Relaxed surfaces of Rh2O3 (R-3c)

Miller indices refer to the conventional cell with roughly a = 5.1 Å, c = 13.9 Å. A slab's termination, or an adsorbate's site, needn't be the most stable one. Unless it was free, the lattice is the bulk crystal's, which may come from another functional.

A (10-17) slab (36 O and 24 Rh atoms), relaxed in r2SCAN:
60
Lattice="5.1392 0 0 -2.5696 11.3686 0 0 0 26.1111" pbc="T T F"
O 1.609 4.114 7.35
O -0.784 5.296 7.784
Rh -0.001 7.028 7.928
Rh 0.118 3.587 8.409
O 1.85 6.976 8.414
O 0.81 1.74 8.7
Rh 2.592 5.111 8.66
O -0.944 8.33 8.984
Rh 5.025 0.074 9.384
O 3.383 3.363 9.373
Rh 2.584 1.506 9.521
O 1.744 9.589 9.529
O 1.014 4.624 9.911
Rh 2.593 7.81 10.1
O -0.755 11.1 10.213
O 3.359 5.89 10.445
Rh 0.03 9.258 10.447
O 4.103 1.038 10.8
O 0.81 7.495 11.131
Rh 2.574 4.072 11.156
Rh 0.003 5.633 11.344
O 1.786 2.218 11.387
O -1.562 8.721 11.684
Rh 2.558 0.424 12.046
O -0.766 3.854 12.057
Rh -0.004 1.975 12.262
O 0.774 9.936 12.252
O 1.56 5.068 12.603
Rh 0.004 8.16 12.949
O 0.756 0.187 12.962
O -0.756 6.288 13.149
Rh 2.565 9.684 13.162
O 3.579 1.406 13.508
Rh 0.004 4.5 13.85
O 1.795 7.908 13.859
O 0.766 2.621 14.054
Rh 2.581 6.051 14.065
O -1.008 9.122 14.427
O 3.353 4.257 14.724
Rh -0.003 0.842 14.767
Rh 2.565 2.402 14.955
O 1.76 10.349 14.98
O 1.036 5.436 15.311
O 1.781 0.585 15.666
Rh 2.54 8.586 15.664
O 3.325 6.743 15.899
Rh -0.023 10.034 16.011
O 4.125 1.851 16.2
Rh 2.555 4.969 16.59
O 0.826 8.255 16.582
O 1.757 3.112 16.738
Rh 0.114 6.401 16.727
O -1.626 9.513 17.127
O -0.81 4.735 17.411
Rh 2.547 1.363 17.452
Rh -0.118 2.888 17.702
O 0.72 10.868 17.697
Rh 2.57 10.815 18.183
O 0.784 1.179 18.327
O 3.531 2.361 18.761
